Relaxed structures: R-3m Al4C3(0001) on Pm-3m SrTiO3(100)

5 cells of Al4C3(0001) on 3 of SrTiO3(100), with [10-10] along [011]; the film is strained by −0.6% and −4.3% in the plane and +0.6% along its normal. The learned potential PET-MAD placed the film on the substrate, for up to three pairs of terminations. DFT then relaxed up to 6 Å on each side of the interface, with the rest of the substrate held and the rest of the film rigid, and the same atoms of each slab alone.

The interface (60 Al, 45 C, 45 O, 15 Sr and 15 Ti atoms), relaxed in r2SCAN+rVV10:
180
Lattice="3.902 3.902 0 -7.804 3.902 0 0 0 56" pbc="T T F"
O -1.954 1.948 6.59
O 1.948 1.948 6.59
O -1.954 5.85 6.59
Sr -7.8 3.904 6.798
Sr -3.898 3.904 6.798
Sr 0.004 3.904 6.798
O -0.001 1.949 8.536
Ti -1.95 1.952 8.49
Ti 1.952 1.952 8.49
O -5.854 3.9 8.535
O -1.952 3.9 8.535
O 1.95 3.9 8.535
O -3.903 5.851 8.536
Ti -1.95 5.854 8.49
O -0.001 5.851 8.536
Sr 0.002 0.001 10.544
O -1.952 1.949 10.502
O 1.95 1.949 10.502
Sr -3.9 3.903 10.544
Sr 0.002 3.903 10.544
O -1.952 5.851 10.502
O -3.902 1.951 12.437
Ti -1.951 1.951 12.437
O 0 1.951 12.437
Ti 1.951 1.951 12.437
O -5.853 3.902 12.437
O -1.951 3.902 12.437
O 1.951 3.902 12.437
O -3.902 5.853 12.437
Ti -1.951 5.853 12.437
Sr 0 0 14.387
O -1.951 1.951 14.387
O 1.951 1.951 14.387
Sr -3.902 3.902 14.387
Sr 0 3.902 14.387
O -1.951 5.853 14.387
O -3.902 1.951 16.338
Ti -1.951 1.951 16.338
O 0 1.951 16.338
Ti 1.951 1.951 16.338
O -5.853 3.902 16.338
O -1.951 3.902 16.338
O 1.951 3.902 16.338
O -3.902 5.853 16.338
Ti -1.951 5.853 16.338
Sr 0 0 18.29
O -1.951 1.951 18.29
O 1.951 1.951 18.29
Sr -3.902 3.902 18.29
Sr 0 3.902 18.29
O -1.951 5.853 18.29
O 0.023 1.958 20.177
O -5.858 3.889 20.22
O -1.943 3.925 20.177
Ti -5.854 5.833 20.212
O -3.915 5.847 20.22
Ti -1.973 5.854 20.213
O -3.904 1.962 20.317
Ti -1.934 1.97 20.256
O 1.962 3.9 20.317
Sr 0.008 3.912 22.026
O -1.782 2.121 22.151
Sr -3.919 3.924 22.24
O -5.877 5.702 22.224
O -2.104 5.83 22.225
Sr -3.881 7.789 22.241
O 1.784 3.939 23.809
O 0.035 5.687 23.809
Ti -1.936 1.968 24.123
Ti 1.885 2.157 24.09
Ti -1.745 5.789 24.093
O -0.027 1.673 24.201
O -2.233 3.877 24.201
O -5.697 3.707 24.376
O -4.1 6.012 24.377
Al -0.006 1.455 26.102
Al -2.453 3.901 26.102
Al 0.643 4.55 26.209
C -1.88 2.027 26.344
Al -5.515 3.373 26.275
Al -4.438 6.197 26.277
C 1.391 2.775 26.453
C -1.132 5.299 26.45
C -7.285 3.721 26.829
C -4.088 4.426 26.829
Al -1.852 2.055 28.422
Al 1.321 2.761 28.443
Al -1.147 5.229 28.442
Al -4.179 4.391 28.659
Al -3.419 7.533 28.659
C 0.755 4.663 29.41
C -0.04 1.576 29.532
C -2.331 3.868 29.532
C -5.481 3.089 29.603
C -4.72 6.231 29.603
Al -3.647 2.554 30.521
Al -0.54 3.368 30.499
Al 2.549 4.163 30.522
Al -6.006 4.968 30.558
Al -2.841 5.706 30.558
C -3.668 2.581 32.448
C -0.546 3.362 32.448
C 2.575 4.142 32.448
C -6.009 4.923 32.448
C -2.887 5.703 32.448
Al -0.002 1.564 32.8
Al -5.465 3.125 32.8
Al -2.344 3.905 32.8
Al 0.778 4.686 32.8
Al -4.685 6.247 32.8
Al -3.674 2.573 34.623
Al -0.552 3.354 34.623
Al 2.569 4.134 34.623
Al -6.015 4.915 34.623
Al -2.894 5.695 34.623
C -0.009 1.556 34.973
C -5.472 3.117 34.973
C -2.35 3.897 34.973
C 0.771 4.678 34.973
C -4.692 6.238 34.973
Al -0.023 1.544 36.885
Al -5.486 3.105 36.885
Al -2.364 3.885 36.885
Al 0.758 4.666 36.885
Al -4.705 6.226 36.885
C -3.657 2.59 37.885
C -0.536 3.37 37.885
C 2.586 4.151 37.885
C -5.998 4.931 37.885
C -2.877 5.712 37.885
Al -1.83 2.075 38.885
Al 1.292 2.855 38.885
Al -4.171 4.416 38.885
Al -1.049 5.196 38.885
Al -3.39 7.538 38.885
C -1.847 2.061 40.796
C 1.275 2.842 40.796
C -4.188 4.402 40.796
C -1.066 5.183 40.796
C -3.407 7.524 40.796
Al -3.644 2.605 41.148
Al -0.523 3.385 41.148
Al 2.599 4.165 41.148
Al -5.985 4.946 41.148
Al -2.864 5.726 41.148
Al -1.853 2.053 42.971
Al 1.268 2.833 42.971
Al -4.194 4.394 42.971
Al -1.073 5.175 42.971
Al -3.414 7.516 42.971
C -3.651 2.596 43.321
C -0.529 3.377 43.321
C 2.592 4.157 43.321
C -5.992 4.938 43.321
C -2.871 5.718 43.321
Al -3.658 2.588 45.23
Al -0.536 3.368 45.23
Al 2.585 4.148 45.23
Al -5.999 4.929 45.23
Al -2.878 5.709 45.23
C -1.83 2.074 46.215
C 1.291 2.854 46.215
C -4.172 4.415 46.215
C -1.05 5.196 46.215
C -3.391 7.537 46.215
Al 0.001 1.562 47.234
Al -5.461 3.123 47.234
Al -2.34 3.903 47.234
Al 0.782 4.684 47.234
Al -4.681 6.245 47.234
C -0.016 1.552 49.168
C -5.479 3.112 49.168
C -2.357 3.893 49.168
C 0.764 4.673 49.168
C -4.699 6.234 49.168
Al -1.815 2.094 49.446
Al 1.307 2.875 49.446
Al -7.277 3.655 49.446
Al -4.156 4.436 49.446
Al -1.034 5.216 49.446

The strained slab of R-3m Al4C3(0001) alone (60 Al and 45 C atoms), relaxed in r2SCAN+rVV10:
105
Lattice="3.902 3.902 0 -7.804 3.902 0 0 0 38.4" pbc="T T F"
Al -0.029 1.544 7.654
Al -5.493 3.104 7.654
Al -2.371 3.885 7.654
Al 0.751 4.665 7.654
Al -4.712 6.226 7.654
C -1.829 2.086 7.912
C 1.293 2.866 7.912
C -7.292 3.647 7.912
C -4.17 4.426 7.912
C -1.048 5.208 7.912
Al -1.842 2.073 9.846
Al 1.28 2.854 9.846
Al -4.183 4.414 9.846
Al -1.061 5.195 9.846
Al -3.403 7.536 9.846
C -0.013 1.561 10.853
C -5.476 3.121 10.853
C -2.354 3.902 10.853
C 0.768 4.683 10.853
C -4.696 6.243 10.852
Al -3.647 2.609 11.853
Al -0.525 3.39 11.853
Al 2.596 4.17 11.853
Al -5.988 4.95 11.853
Al -2.867 5.731 11.853
C -3.656 2.602 13.765
C -0.535 3.382 13.765
C 2.587 4.163 13.765
C -5.998 4.943 13.765
C -2.876 5.724 13.765
Al 0.009 1.585 14.116
Al -5.454 3.146 14.116
Al -2.332 3.926 14.116
Al 0.789 4.706 14.116
Al -4.673 6.267 14.116
Al -3.663 2.594 15.939
Al -0.541 3.374 15.939
Al 2.58 4.155 15.939
Al -6.004 4.935 15.939
Al -2.882 5.715 15.939
C 0.002 1.577 16.29
C -5.461 3.137 16.29
C -2.339 3.918 16.29
C 0.782 4.698 16.29
C -4.68 6.259 16.29
Al -0.012 1.565 18.202
Al -5.474 3.125 18.202
Al -2.353 3.906 18.202
Al 0.769 4.686 18.202
Al -4.694 6.247 18.202
C -3.646 2.611 19.201
C -0.524 3.391 19.201
C 2.597 4.171 19.201
C -5.987 4.952 19.201
C -2.866 5.732 19.201
Al -1.818 2.095 20.201
Al 1.303 2.876 20.201
Al -7.281 3.656 20.201
Al -4.16 4.437 20.201
Al -1.038 5.217 20.201
C -1.835 2.082 22.113
C 1.286 2.862 22.113
C -4.177 4.423 22.113
C -1.055 5.203 22.113
C -3.396 7.545 22.113
Al -3.633 2.625 22.464
Al -0.511 3.406 22.464
Al 2.61 4.186 22.464
Al -5.974 4.966 22.464
Al -2.853 5.747 22.464
Al -1.842 2.074 24.287
Al 1.28 2.854 24.287
Al -4.183 4.415 24.287
Al -1.062 5.195 24.287
Al -3.403 7.536 24.287
C -3.64 2.617 24.638
C -0.518 3.397 24.638
C 2.603 4.178 24.638
C -5.981 4.958 24.638
C -2.86 5.739 24.638
Al -3.647 2.608 26.547
Al -0.525 3.389 26.547
Al 2.596 4.169 26.547
Al -5.988 4.949 26.547
Al -2.866 5.73 26.547
C -1.819 2.095 27.532
C 1.302 2.875 27.532
C -7.282 3.655 27.532
C -4.16 4.436 27.532
C -1.039 5.216 27.532
Al 0.013 1.583 28.551
Al -5.45 3.144 28.551
Al -2.328 3.924 28.551
Al 0.793 4.704 28.551
Al -4.67 6.265 28.551
C -0.005 1.572 30.485
C -5.468 3.133 30.485
C -2.346 3.913 30.485
C 0.775 4.694 30.485
C -4.687 6.255 30.485
Al -1.804 2.115 30.762
Al 1.318 2.895 30.762
Al -7.266 3.676 30.762
Al -4.145 4.456 30.762
Al -1.023 5.237 30.762

The interface (60 Al, 45 C, 45 O, 15 Sr and 15 Ti atoms), relaxed in r2SCAN+rVV10:
180
Lattice="3.902 3.902 0 -7.804 3.902 0 0 0 56" pbc="T T F"
O -3.856 1.98 6.572
O 0.046 1.98 6.572
O -5.815 3.937 6.566
O -1.913 3.937 6.566
O 1.989 3.937 6.566
O -3.856 5.881 6.572
Ti -2.012 1.905 6.66
Ti 1.89 1.905 6.66
Ti -2.012 5.806 6.66
Sr -3.937 3.886 8.4
Sr -0.035 3.886 8.4
Sr 3.867 3.886 8.4
O -1.932 1.957 8.5
O -5.834 5.859 8.5
O -1.932 5.859 8.5
Ti -1.994 1.948 10.468
Ti 1.908 1.948 10.468
O -3.88 1.952 10.451
O 0.022 1.952 10.451
O -5.825 3.902 10.451
O -1.923 3.902 10.451
O 1.979 3.902 10.451
Ti -1.994 5.85 10.468
O -3.88 5.854 10.451
Sr 0 0 12.39
O -1.951 1.951 12.39
O 1.951 1.951 12.39
Sr -3.902 3.902 12.39
Sr 0 3.902 12.39
O -1.951 5.853 12.39
O -3.902 1.951 14.341
Ti -1.951 1.951 14.341
O 0 1.951 14.341
Ti 1.951 1.951 14.341
O -5.853 3.902 14.341
O -1.951 3.902 14.341
O 1.951 3.902 14.341
O -3.902 5.853 14.341
Ti -1.951 5.853 14.341
Sr 0 0 16.292
O -1.951 1.951 16.292
O 1.951 1.951 16.292
Sr -3.902 3.902 16.292
Sr 0 3.902 16.292
O -1.951 5.853 16.292
O -3.902 1.951 18.243
Ti -1.951 1.951 18.243
O 0 1.951 18.243
Ti 1.951 1.951 18.243
O -5.853 3.902 18.243
O -1.951 3.902 18.243
O 1.951 3.902 18.243
O -3.902 5.853 18.243
Ti -1.951 5.853 18.243
Sr -3.908 3.897 20.125
Sr -0.009 0.004 20.155
O -1.9 1.888 20.226
O 1.887 2.003 20.226
Sr 0.003 3.894 20.156
O -1.943 5.861 20.15
O -1.942 3.904 22.024
O -3.901 5.863 22.023
O -5.879 3.893 22.063
Ti -1.968 5.838 22.074
O -0.01 5.829 22.062
Ti -1.958 1.947 22.198
Ti 1.945 1.946 22.198
O -0.001 1.956 22.317
O 1.954 3.902 22.317
Sr -3.925 3.881 23.698
Sr -0.104 3.971 23.937
Sr -3.835 7.701 23.936
O -1.994 5.812 24.06
O -2.166 2.217 24.153
O -5.588 5.641 24.153
Al -2.573 2.634 26.043
Al -5.175 5.235 26.042
Al -1.925 5.883 25.965
C -4.453 3.353 26.355
C -1.384 4.089 26.574
C -3.718 6.422 26.574
Al -0.407 0.403 26.811
C 0.926 1.706 26.8
Al 0.4 3.498 26.812
C 1.704 4.831 26.8
Al -4.542 3.265 28.349
Al -1.542 4.093 28.509
Al -3.713 6.265 28.509
Al 1.01 1.681 28.688
Al 1.679 4.915 28.689
C -1.929 5.877 29.519
C -0.352 0.411 29.578
C -2.738 2.786 29.577
C 0.409 3.552 29.578
C -5.02 5.069 29.577
Al -0.864 2.295 30.573
Al 2.293 3.04 30.573
Al -6.323 3.755 30.554
Al -3.26 4.546 30.565
Al -0.149 5.385 30.554
C -0.89 2.234 32.477
C 2.232 3.015 32.477
C -6.353 3.795 32.477
C -3.231 4.575 32.477
C -0.11 5.356 32.477
Al -0.346 0.437 32.828
Al -2.687 2.778 32.828
Al 0.434 3.558 32.828
Al -5.029 5.119 32.828
Al -1.907 5.899 32.828
Al -0.896 2.226 34.651
Al 2.225 3.007 34.651
Al -6.359 3.787 34.651
Al -3.238 4.567 34.651
Al -0.116 5.348 34.651
C -0.353 0.428 35.002
C -2.694 2.77 35.002
C 0.427 3.55 35.002
C -5.035 5.111 35.002
C -1.914 5.891 35.002
Al -0.367 0.416 36.914
Al -2.708 2.758 36.914
Al 0.414 3.538 36.914
Al -5.049 5.099 36.914
Al -1.927 5.879 36.914
C -0.88 2.243 37.913
C 2.242 3.023 37.913
C -6.342 3.803 37.913
C -3.221 4.584 37.913
C -0.099 5.364 37.913
Al 0.948 1.728 38.913
Al -4.515 3.288 38.913
Al -1.393 4.069 38.913
Al 1.728 4.849 38.913
Al -3.734 6.41 38.913
C 0.931 1.714 40.825
C -4.532 3.275 40.825
C -1.41 4.055 40.825
C 1.711 4.836 40.825
C -3.751 6.396 40.825
Al -0.866 2.258 41.176
Al 2.255 3.038 41.176
Al -6.329 3.818 41.176
Al -3.208 4.599 41.176
Al -0.086 5.379 41.176
Al 0.924 1.706 42.999
Al -4.538 3.267 42.999
Al -1.417 4.047 42.999
Al 1.705 4.827 42.999
Al -3.758 6.388 42.999
C -0.873 2.249 43.35
C 2.248 3.03 43.35
C -6.336 3.81 43.35
C -3.215 4.59 43.35
C -0.093 5.371 43.35
Al -0.88 2.24 45.259
Al 2.241 3.021 45.259
Al -6.343 3.801 45.259
Al -3.221 4.582 45.259
Al -0.1 5.362 45.259
C 0.947 1.727 46.244
C -4.516 3.288 46.244
C -1.394 4.068 46.244
C 1.728 4.848 46.244
C -3.735 6.409 46.244
Al -0.342 0.435 47.263
Al -2.683 2.776 47.263
Al 0.438 3.556 47.263
Al -5.025 5.117 47.263
Al -1.903 5.897 47.263
C -0.36 0.424 49.197
C -2.701 2.765 49.197
C 0.42 3.546 49.197
C -5.043 5.107 49.197
C -1.921 5.887 49.197
Al 0.963 1.747 49.474
Al -4.5 3.308 49.474
Al -1.378 4.088 49.474
Al 1.743 4.869 49.474
Al -3.72 6.43 49.474
